Relaxed point defects in Ag2BeSiO4 (Pca21)

Each is one defect in a periodic cell, named by the atoms that it adds and removes. Nearby atoms may have rearranged, and its site needn't be the most stable one. Unless it was free, the lattice is the bulk crystal's, which may come from another functional.

Si in place of one O atom (Ag32Be16O63Si17, charge -2), loosely relaxed in r2SCAN:
128
Lattice="0 -9.8231 0 -10.0413 0 0 0 0 -14.4079" pbc="T T T"
Ag -9.908 -4.862 -14.37
Be -7.451 -2.525 -14.371
Be -2.433 -2.349 -14.327
Be -2.383 -7.321 -14.241
Be -7.238 -6.963 -14.122
O -5.895 -7.677 -13.645
O -0.948 -6.764 -13.558
O -6.093 -3.067 -13.586
O -1.064 -1.735 -13.596
Ag -7.77 -9.533 -13.239
O -8.457 -2.033 -13.151
O -3.448 -2.787 -13.137
O -3.325 -7.799 -12.987
O -8.327 -6.675 -12.96
Ag -2.421 -4.902 -12.599
Ag -2.437 -0.064 -12.562
Si -4.822 -7.397 -12.472
Si -9.836 -7.137 -12.461
Si -4.95 -2.539 -12.534
Si -9.958 -2.241 -12.529
Ag -7.373 -4.662 -12.39
O -4.934 -5.815 -12.151
O -5.211 -0.959 -12.233
O -9.858 -8.721 -12.131
O -0.168 -3.807 -12.135
O -5.177 -8.322 -11.17
O -0.036 -1.361 -11.161
O -0.049 -6.275 -11.098
O -5.045 -3.388 -11.142
Ag -2.334 -7.275 -10.862
Ag -7.461 -2.259 -10.886
Be -5.065 -0.089 -10.873
Be -9.968 -9.609 -10.799
Ag -7.405 -7.519 -10.832
Be -4.873 -4.97 -10.808
Be -9.959 -4.71 -10.774
Ag -2.407 -2.488 -10.829
O -3.415 -5.375 -10.182
O -3.63 -0.477 -10.178
O -8.47 -4.362 -10.138
O -1.266 -9.138 -9.987
O -8.684 -9.273 -9.831
O -6.074 -5.458 -9.81
O -6.266 -0.539 -9.814
O -1.031 -4.296 -9.664
Si -2.5 -9.765 -9.132
Si -7.39 -4.905 -9.033
Si -2.413 -4.872 -9.012
Ag -5.029 -7.363 -8.941
Ag -0.069 -7.333 -8.899
Ag -9.814 -2.414 -8.946
Ag -5.019 -2.352 -8.926
Si -7.498 -0.009 -8.88
O -3.149 -3.622 -8.293
O -1.922 -1.201 -8.268
O -3.109 -8.594 -8.17
O -7.996 -6.133 -8.143
O -2.079 -6.079 -7.967
O -6.957 -3.691 -8.03
O -6.976 -8.632 -7.903
O -8.03 -1.247 -7.945
Be -2.482 -2.468 -7.392
Ag -9.899 -5.031 -7.302
Ag -5.033 -4.835 -7.259
Ag -0.114 -0.08 -7.267
Ag -4.965 -9.812 -7.217
Be -2.748 -7.338 -7.17
Be -7.691 -7.395 -7.135
Be -7.476 -2.507 -7.05
O -9.18 -7.864 -6.603
O -1.263 -3.162 -6.582
O -4.17 -6.826 -6.502
O -3.695 -1.947 -6.5
O -8.71 -3.039 -6.084
O -6.276 -2.028 -6.056
O -1.758 -7.821 -5.983
O -6.756 -7.026 -5.817
Ag -7.644 -9.758 -5.456
Si -0.158 -2.706 -5.472
Si -0.246 -7.562 -5.42
Ag -2.523 -4.963 -5.42
Si -4.82 -2.399 -5.415
Ag -2.582 -0.095 -5.371
Si -5.203 -7.279 -5.313
Ag -7.7 -5.043 -5.294
O -0.347 -1.129 -5.146
O -4.958 -8.853 -5.02
O -0.14 -6.002 -4.969
O -4.74 -3.981 -5.012
O -10 -8.573 -4.187
O -0.403 -3.565 -4.113
O -4.452 -1.519 -4.099
O -4.938 -6.406 -3.958
Ag -7.444 -2.657 -3.969
Be -0.188 -0.286 -3.741
Be -5.003 -0.048 -3.74
Ag -7.872 -7.532 -3.566
Ag -2.71 -7.348 -3.594
Be -0.124 -5.073 -3.624
Be -4.957 -4.82 -3.589
Ag -2.435 -2.549 -3.519
O -6.545 -0.33 -3.418
O -8.972 -1.076 -2.992
O -8.738 -5.227 -2.872
O -6.321 -4.296 -2.813
O -1.567 -0.39 -2.847
O -4.034 -9.22 -2.584
O -1.351 -5.564 -2.624
O -3.727 -4.43 -2.617
Si -7.635 -0.499 -2.213
Ag -5.735 -7.734 -1.874
Si -2.705 -9.744 -1.774
Ag -0.129 -7.28 -1.783
Si -7.565 -4.76 -1.848
Ag -4.928 -2.478 -1.751
Si -2.514 -4.926 -1.661
Ag -0.141 -2.521 -1.745
Si -8.185 -8.442 -1.156
O -6.953 -1.485 -1.091
O -8.212 -3.613 -0.876
O -2.165 -8.547 -0.83
O -1.952 -3.629 -0.831
O -3.13 -1.188 -0.821
O -6.97 -5.795 -0.743
O -3.019 -6.06 -0.619
Ag -0.058 -9.759 -0.317
Ag -4.931 -4.93 -0.066
Ag -5.256 -0.042 -0.049

Si in place of one O atom (Ag32Be16O63Si17, charge +3, atomic moments summing to 0.7 μB), loosely relaxed in r2SCAN:
128
Lattice="0 -9.8231 0 -10.0413 0 0 0 0 -14.4079" pbc="T T T"
Ag -5.116 -4.995 -14.392
Ag -10.011 -4.818 -14.375
Be -2.462 -2.419 -14.379
Ag -9.978 -9.692 -14.35
Be -2.511 -7.285 -14.304
Be -7.439 -2.47 -14.293
O -6.103 -7.932 -13.736
O -1.128 -6.659 -13.661
O -1.039 -1.886 -13.747
O -6.106 -3.087 -13.578
O -8.551 -7.012 -13.258
O -3.445 -2.974 -13.232
O -8.488 -1.953 -13.152
O -3.503 -7.748 -13.103
Si -5.028 -7.512 -12.559
Si -10.034 -7.199 -12.587
Ag -7.496 -4.957 -12.55
Si -9.995 -2.284 -12.578
Ag -2.56 -0.088 -12.607
Ag -7.476 -9.731 -12.545
Ag -2.426 -4.914 -12.471
Si -4.896 -2.639 -12.546
O -0.309 -8.753 -12.213
O -5.255 -5.95 -12.15
O -0.047 -3.863 -12.206
O -4.97 -1.047 -12.211
O -0.279 -1.387 -11.259
O -5.282 -8.434 -11.232
O -0.072 -6.325 -11.217
O -5.034 -3.496 -11.167
Be -0.079 -9.655 -10.867
Ag -2.431 -7.464 -10.886
Ag -7.489 -7.306 -10.851
Ag -7.467 -2.521 -10.924
Be -4.944 -5.066 -10.81
Be -9.946 -4.762 -10.848
Ag -2.516 -2.381 -10.781
Be -5.025 -0.172 -10.838
O -8.625 -9.355 -10.252
O -3.423 -5.431 -10.218
O -8.449 -4.51 -10.199
O -3.632 -0.398 -9.975
O -6.294 -0.712 -9.95
O -1.044 -4.289 -9.8
O -1.178 -9.192 -9.731
O -6.035 -5.499 -9.653
Ag -4.765 -7.456 -9.081
Si -2.376 -4.875 -9.084
Ag -0.035 -2.348 -9.072
Si -7.548 -0.057 -9.141
Ag -9.867 -7.398 -9.044
Si -7.434 -4.965 -9.011
Ag -5.136 -2.501 -8.956
Si -2.486 -9.746 -8.921
O -7.017 -8.644 -8.216
O -3.062 -3.651 -8.24
O -8.2 -1.204 -8.165
O -8.073 -6.193 -8.102
O -1.928 -6.064 -8.05
O -7.132 -3.728 -7.981
O -3.022 -8.532 -7.945
O -2.033 -1.157 -7.937
Ag -4.779 -4.973 -7.489
Ag -5.166 -9.749 -7.357
Be -7.328 -7.395 -7.265
Ag -10.026 -5.156 -7.188
Be -7.827 -2.487 -7.231
Be -2.779 -2.401 -7.236
Ag -9.992 -0.014 -7.242
Be -2.338 -7.326 -7.119
O -5.934 -6.832 -6.584
O -9.301 -3.009 -6.632
O -4.223 -1.916 -6.634
O -0.929 -7.818 -6.367
O -8.326 -7.848 -5.958
O -6.813 -2.089 -5.956
O -3.347 -6.913 -5.859
O -1.877 -2.878 -5.919
Ag -7.153 -4.852 -5.782
Ag -2.671 -4.874 -5.486
Si -0.335 -2.62 -5.498
Si -5.256 -2.348 -5.451
Ag -7.508 -0.034 -5.523
Ag -2.648 -0.015 -5.524
Si -4.89 -7.247 -5.382
Si -9.794 -7.575 -5.297
O -4.981 -8.837 -5.056
O -5.109 -3.939 -5.104
O -0.142 -1.151 -4.904
Si -9.072 -5.281 -4.575
O -0.076 -3.893 -4.324
O -4.984 -1.475 -4.098
O -5.217 -6.368 -4.039
O -10.008 -8.434 -3.939
Be -5.04 -9.72 -3.681
Ag -2.366 -7.541 -3.707
Ag -7.332 -7.392 -3.665
Be -5.15 -4.774 -3.686
Ag -7.628 -2.444 -3.696
Ag -2.769 -2.274 -3.604
Be -0.064 -0.241 -3.564
O -6.412 -9.357 -2.844
O -3.739 -9.262 -2.783
O -8.957 -5.253 -2.831
Be -0.392 -4.532 -2.832
O -6.504 -4.307 -2.848
O -3.877 -4.343 -2.793
O -1.507 -5.514 -2.673
O -8.791 -0.73 -2.73
O -1.369 -0.595 -2.656
Si -2.582 -9.789 -1.75
Si -7.589 -4.871 -1.805
Si -2.746 -4.893 -1.773
Si -7.565 -0.096 -1.835
Ag -4.997 -7.464 -1.734
Ag -0.061 -7.422 -1.657
Ag -5.062 -2.474 -1.723
Ag -0.05 -2.356 -1.551
O -7.174 -6.237 -1.088
O -2.027 -3.626 -1.028
O -8.146 -8.68 -0.934
O -2.063 -8.525 -0.864
O -6.979 -1.288 -0.894
O -3.262 -6.071 -0.782
O -8.165 -3.712 -0.818
O -3.157 -1.171 -0.798
Be -7.512 -7.454 -0.024
Ag -5.047 -0.06 0

Si in place of one O atom (Ag32Be16O63Si17, charge -1, atomic moments summing to 0.7 μB), loosely relaxed in r2SCAN:
128
Lattice="0 -9.8231 0 -10.0413 0 0 0 0 -14.4079" pbc="T T T"
Ag -9.897 -4.827 -14.352
Be -7.445 -2.568 -14.385
Be -2.369 -7.335 -14.263
Be -2.449 -2.31 -14.297
Be -7.223 -6.873 -14.085
O -5.93 -7.697 -13.681
O -0.936 -6.791 -13.566
O -6.108 -3.126 -13.59
O -1.08 -1.705 -13.563
Ag -7.72 -9.572 -13.234
O -8.476 -2.088 -13.194
O -3.343 -7.861 -13.055
O -3.485 -2.718 -13.109
O -8.325 -6.622 -12.979
Ag -2.467 -4.89 -12.632
Si -4.824 -7.43 -12.513
Si -9.819 -7.126 -12.463
Si -5.003 -2.553 -12.519
Si -9.961 -2.245 -12.526
Ag -2.431 -0.072 -12.495
Ag -7.446 -4.6 -12.317
O -4.884 -5.844 -12.198
O -5.364 -0.991 -12.207
O -9.766 -8.708 -12.123
O -0.219 -3.807 -12.137
O -5.2 -8.335 -11.21
O -10.004 -1.36 -11.159
O -0.066 -6.272 -11.105
O -5.084 -3.429 -11.144
Ag -2.348 -7.22 -10.897
Be -5.095 -0.09 -10.875
Be -9.928 -9.608 -10.795
Ag -7.423 -7.54 -10.794
Be -4.935 -5.018 -10.826
Be -10.033 -4.705 -10.765
Ag -2.427 -2.544 -10.82
Ag -7.498 -2.192 -10.843
O -3.616 -0.464 -10.272
O -3.55 -5.445 -10.07
O -8.576 -4.323 -10.08
O -1.261 -9.124 -10.04
O -6.223 -5.516 -9.936
O -8.671 -9.28 -9.79
O -1.156 -4.311 -9.706
O -6.224 -0.516 -9.732
Si -2.501 -9.764 -9.196
Si -7.446 -4.911 -9.048
Si -2.489 -4.9 -8.971
Ag -4.953 -2.363 -8.959
Ag -5.087 -7.364 -8.937
Ag -0.086 -7.337 -8.897
Ag -9.824 -2.42 -8.93
Si -7.485 -0.002 -8.825
O -1.938 -1.22 -8.351
O -3.113 -8.609 -8.218
O -3.179 -3.655 -8.194
O -8.025 -6.114 -8.1
O -6.921 -3.695 -8.087
O -2.083 -6.1 -7.941
O -8.013 -1.247 -7.901
O -6.991 -8.617 -7.844
Be -2.443 -2.46 -7.392
Ag -9.926 -5.017 -7.309
Ag -0.175 -0.057 -7.311
Be -2.773 -7.369 -7.183
Ag -5.143 -4.885 -7.217
Ag -4.922 -0.009 -7.227
Be -7.725 -7.393 -7.092
Be -7.415 -2.518 -7.067
O -9.21 -7.866 -6.562
O -1.149 -3.09 -6.633
O -4.219 -6.867 -6.542
O -3.571 -1.914 -6.42
O -8.618 -3.05 -6.057
O -6.177 -2.061 -6.108
O -1.793 -7.852 -5.977
O -6.787 -7.041 -5.753
Ag -7.642 -9.816 -5.479
Ag -2.487 -4.953 -5.466
Si -0.07 -2.668 -5.482
Si -0.292 -7.55 -5.403
Si -4.744 -2.408 -5.409
Ag -2.546 -0.1 -5.361
Si -5.211 -7.305 -5.313
Ag -7.669 -5.023 -5.325
O -0.195 -1.083 -5.15
O -4.968 -8.877 -5.015
O -0.238 -5.977 -4.982
O -4.64 -3.996 -5.025
O -0.007 -8.514 -4.125
O -0.359 -3.523 -4.127
O -4.462 -1.546 -4.059
O -4.898 -6.417 -3.974
Ag -7.39 -2.609 -3.978
Be -0.173 -0.262 -3.726
Be -4.996 -0.06 -3.739
Ag -7.885 -7.588 -3.585
Ag -2.7 -7.3 -3.576
Be -0.123 -5.043 -3.644
Be -4.918 -4.826 -3.609
Ag -2.399 -2.582 -3.552
O -6.548 -0.329 -3.406
O -8.722 -5.261 -2.931
O -6.308 -4.313 -2.873
O -8.984 -1.028 -2.891
O -1.584 -0.413 -2.894
O -4.046 -9.216 -2.568
O -1.324 -5.506 -2.595
O -3.724 -4.427 -2.594
Si -7.598 -0.506 -2.175
Ag -5.705 -7.682 -1.927
Si -7.548 -4.784 -1.914
Si -2.689 -9.737 -1.802
Ag -4.909 -2.492 -1.761
Ag -0.101 -7.203 -1.748
Ag -0.158 -2.508 -1.706
Si -2.506 -4.902 -1.637
Si -8.201 -8.438 -1.164
O -6.911 -1.486 -1.056
O -2.085 -8.523 -0.907
O -8.18 -3.647 -0.928
O -6.943 -5.85 -0.829
O -1.969 -3.607 -0.786
O -3.115 -1.149 -0.81
O -3.007 -6.057 -0.611
Ag -0.058 -9.709 -0.216
Ag -4.923 -4.904 -0.081
Ag -5.19 -0.06 -0.042

Si in place of one Ag atom (Ag31Be16O64Si17, charge +3), loosely relaxed in r2SCAN:
128
Lattice="0 -9.8231 0 -10.0413 0 0 0 0 -14.4079" pbc="T T T"
Si -0.167 -9.592 -14.266
Be -2.584 -6.955 -14.293
Be -7.309 -2.613 -14.269
Be -7.325 -7.065 -14.102
O -1.153 -6.538 -13.877
O -0.424 -1.327 -13.796
O -5.885 -3.093 -13.644
O -6.201 -7.916 -13.443
O -3.509 -7.832 -13.422
O -8.561 -6.717 -13.248
O -3.298 -2.809 -13.123
O -0.202 -8.707 -12.869
O -8.193 -2.203 -12.932
Si -0.04 -7.035 -12.797
Si -4.873 -7.481 -12.561
Si -4.818 -2.566 -12.523
Si -9.759 -2.206 -12.512
Ag -7.265 -0.039 -12.505
Ag -2.586 -0.009 -12.456
Ag -2.555 -4.939 -12.384
Ag -7.418 -4.747 -12.415
O -4.915 -5.881 -12.267
O -0.285 -3.706 -12.253
O -5.001 -0.972 -12.218
O -0.328 -6.348 -11.363
O -4.862 -8.335 -11.184
O -5.003 -3.446 -11.166
O -0.026 -1.326 -11.199
Ag -7.467 -7.352 -10.889
Be -0.088 -4.735 -10.898
Be -4.969 -5.041 -10.84
Ag -2.331 -2.462 -10.777
Be -4.838 -0.092 -10.819
Ag -2.495 -7.375 -10.707
Ag -7.262 -2.451 -10.678
Be -9.856 -9.821 -10.497
O -8.411 -9.306 -10.218
O -8.675 -4.478 -10.208
O -3.365 -0.47 -10.195
O -6.302 -5.553 -10.04
O -3.641 -5.443 -9.983
O -1.012 -9.179 -9.763
O -1.254 -4.328 -9.831
O -6.002 -0.512 -9.771
Si -7.535 -4.966 -9.127
Si -7.362 -9.817 -9.033
Si -2.357 -9.784 -9.008
Ag -9.99 -7.249 -8.989
Ag -5.08 -7.301 -8.875
Si -2.524 -4.87 -8.942
Ag -9.992 -2.593 -8.874
Ag -4.864 -2.371 -8.9
O -8.06 -1.261 -8.285
O -3.025 -8.573 -8.166
O -8.1 -6.154 -8.159
O -6.973 -3.71 -8.242
O -3.127 -3.635 -8.057
O -1.925 -1.218 -8.065
O -6.994 -8.605 -8.013
O -2.02 -6.08 -7.962
Be -7.563 -2.492 -7.301
Ag -10.014 -0.136 -7.273
Ag -4.953 -9.67 -7.194
Ag -0.048 -5.06 -7.193
Ag -5.162 -4.827 -7.207
Be -7.695 -7.4 -7.146
Be -2.67 -7.345 -7.148
Be -2.573 -2.407 -7.121
O -9.07 -8.011 -6.495
O -4.114 -6.875 -6.491
O -8.889 -3.096 -6.542
O -6.493 -1.926 -6.21
O -3.826 -1.766 -6.241
O -1.482 -2.984 -6.058
O -1.659 -7.805 -5.927
O -6.721 -6.905 -5.904
Ag -7.572 -9.797 -5.459
Ag -2.62 -5.021 -5.458
Si -10.036 -2.663 -5.452
Si -0.13 -7.579 -5.363
Ag -7.586 -4.815 -5.43
Ag -2.58 -0.006 -5.39
Si -5.216 -7.209 -5.319
Si -5.133 -2.222 -5.349
O -9.88 -1.085 -5.107
O -9.939 -6.018 -4.993
O -5.027 -3.817 -5.027
O -5.158 -8.761 -4.823
O -9.823 -3.544 -4.097
O -9.974 -8.501 -4.017
O -4.88 -6.269 -4.03
Ag -2.596 -2.589 -3.882
O -5.167 -1.371 -3.941
Ag -7.712 -7.491 -3.652
Ag -2.671 -7.401 -3.695
Be -0.004 -5.087 -3.689
Be -5.086 -4.717 -3.674
Ag -7.55 -2.501 -3.712
Be -0.027 -0.275 -3.739
Be -5.176 -9.651 -3.487
O -1.508 -0.687 -3.082
O -1.491 -5.369 -2.994
O -6.508 -4.464 -2.899
O -3.857 -4.186 -2.703
O -8.887 -0.823 -2.726
O -8.915 -5.543 -2.592
O -6.613 -9.233 -2.5
O -3.752 -9.206 -2.486
Ag -0.167 -2.628 -1.957
Ag -0.222 -7.299 -1.939
Si -2.598 -4.859 -1.927
Si -2.465 -0.184 -1.877
Ag -5.143 -7.325 -1.845
Si -7.597 -4.992 -1.814
Ag -5.178 -2.461 -1.798
Si -7.778 -0.248 -1.705
O -3.158 -6.14 -1.057
O -6.997 -6.262 -0.952
O -1.408 -9.131 -0.853
O -1.994 -3.745 -0.883
O -3.052 -1.319 -0.884
O -7.971 -3.804 -0.751
O -7.019 -1.344 -0.796
O -8.758 -9.257 -0.562
Ag -5.037 0 -0.174
Ag -4.981 -4.946 -0.127
Be -2.684 -2.588 -0.116
Ag -9.947 -4.593 -0.039

Si in place of one Be atom (Ag32Be15O64Si17, charge +2), loosely relaxed in r2SCAN:
128
Lattice="0 -9.8231 0 -10.0413 0 0 0 0 -14.4079" pbc="T T T"
Be -2.186 -7.365 -14.384
Be -7.679 -2.471 -14.38
Be -7.232 -7.383 -14.331
O -4.081 -2.968 -13.794
O -5.767 -7.847 -13.719
O -0.746 -6.886 -13.731
O -9.082 -1.913 -13.682
O -1.685 -2.023 -13.153
O -3.144 -7.841 -13.126
O -6.673 -2.882 -13.121
O -8.192 -6.95 -13.011
Ag -2.483 -4.862 -12.772
Ag -2.585 -0.083 -12.819
Ag -7.287 -0.041 -12.801
Si -4.655 -7.473 -12.581
Ag -7.482 -4.876 -12.626
Si -5.137 -2.566 -12.615
Si -0.179 -2.373 -12.631
Si -9.738 -7.178 -12.543
O -5.041 -0.973 -12.275
O -9.829 -8.803 -12.154
O -4.651 -5.881 -12.234
O -0.127 -3.921 -12.198
O -4.848 -3.434 -11.262
O -4.909 -8.353 -11.225
O -0.029 -6.366 -11.176
O -9.978 -1.441 -11.246
Ag -7.143 -7.53 -10.912
Be -4.928 -5.021 -10.867
Be -5.032 -0.115 -10.889
Si -0.011 -9.7 -10.825
Ag -2.356 -7.046 -10.848
Be -0.039 -4.756 -10.8
Ag -2.65 -2.645 -10.83
Ag -7.522 -2.442 -10.827
O -1.454 -9.354 -10.176
O -6.377 -5.399 -10.221
O -6.5 -0.415 -10.155
O -8.749 -4.259 -9.981
O -1.351 -4.377 -9.881
O -3.817 -0.652 -9.915
O -3.768 -5.463 -9.774
O -8.907 -9.315 -9.745
Si -7.497 -4.906 -9.142
Si -7.524 -0.028 -8.957
Si -2.593 -0.044 -9.047
Ag -5.083 -7.278 -8.88
Ag -0.1 -7.248 -8.87
Si -2.537 -4.889 -8.87
Ag -5.074 -2.436 -8.942
Ag -0.011 -2.589 -8.769
O -2.99 -8.581 -8.179
O -8.019 -6.153 -8.248
O -6.884 -3.72 -8.17
O -1.898 -1.227 -8.162
O -6.983 -8.603 -8.07
O -7.994 -1.278 -8.064
O -1.969 -6.109 -7.925
O -3.042 -3.657 -7.944
Ag -5.049 -9.748 -7.265
Be -7.697 -7.353 -7.205
Ag -10.019 -5.001 -7.216
Be -7.532 -2.561 -7.162
Be -2.672 -7.377 -7.12
Ag -5.155 -4.832 -7.139
Be -2.557 -2.364 -7.111
Ag -0.151 -0.12 -7.13
O -9.139 -7.909 -6.619
O -4.104 -6.872 -6.504
O -8.889 -3.152 -6.451
O -3.869 -1.72 -6.366
O -6.725 -6.89 -5.974
O -1.454 -2.724 -5.955
O -6.483 -2.159 -5.994
O -1.667 -7.863 -5.907
Ag -7.479 -9.799 -5.435
Si -0.136 -7.523 -5.401
Si -5.232 -7.239 -5.373
Ag -2.489 -4.904 -5.447
Ag -7.575 -4.844 -5.274
Si -9.983 -2.607 -5.345
Si -5.005 -2.3 -5.318
Ag -2.55 -0.081 -5.272
O -5.211 -8.831 -5.012
O -0.037 -5.943 -5.03
O -4.676 -3.861 -4.953
O -9.611 -1.058 -4.981
O -9.827 -8.41 -4.08
O -4.957 -6.355 -4.03
O -9.867 -3.509 -3.995
O -4.956 -1.42 -3.943
Ag -2.625 -7.2 -3.725
Be -9.926 -0.141 -3.655
Be -5.054 -9.656 -3.609
Ag -7.601 -7.506 -3.637
Be -0.032 -5.081 -3.645
Be -5.007 -4.783 -3.624
Ag -2.561 -2.589 -3.618
Ag -7.533 -2.316 -3.594
O -6.501 -4.412 -3.019
O -1.365 -0.533 -3.05
O -1.454 -5.359 -2.872
O -3.697 -9.151 -2.826
O -6.347 -9.275 -2.656
O -8.837 -5.593 -2.697
O -3.896 -4.39 -2.48
O -8.808 -0.518 -2.513
Si -2.459 -9.788 -1.974
Si -7.563 -4.958 -1.896
Ag -9.949 -7.417 -1.802
Ag -5.188 -2.476 -1.773
Ag -0.129 -2.484 -1.847
Ag -4.858 -7.307 -1.745
Si -2.537 -4.909 -1.742
Si -7.514 0 -1.667
O -1.821 -8.614 -1.014
O -6.933 -6.14 -0.951
O -2.986 -1.192 -1.029
O -8.063 -3.718 -0.948
O -1.936 -3.671 -0.836
O -6.959 -1.266 -0.779
O -2.894 -6.143 -0.733
O -7.958 -8.651 -0.609
Ag -4.856 -0.013 -0.209
Ag -0.088 -0.038 -0.168
Ag -9.921 -4.862 -0.101
Ag -5.154 -4.948 -0.078
Be -2.67 -2.461 -0.046
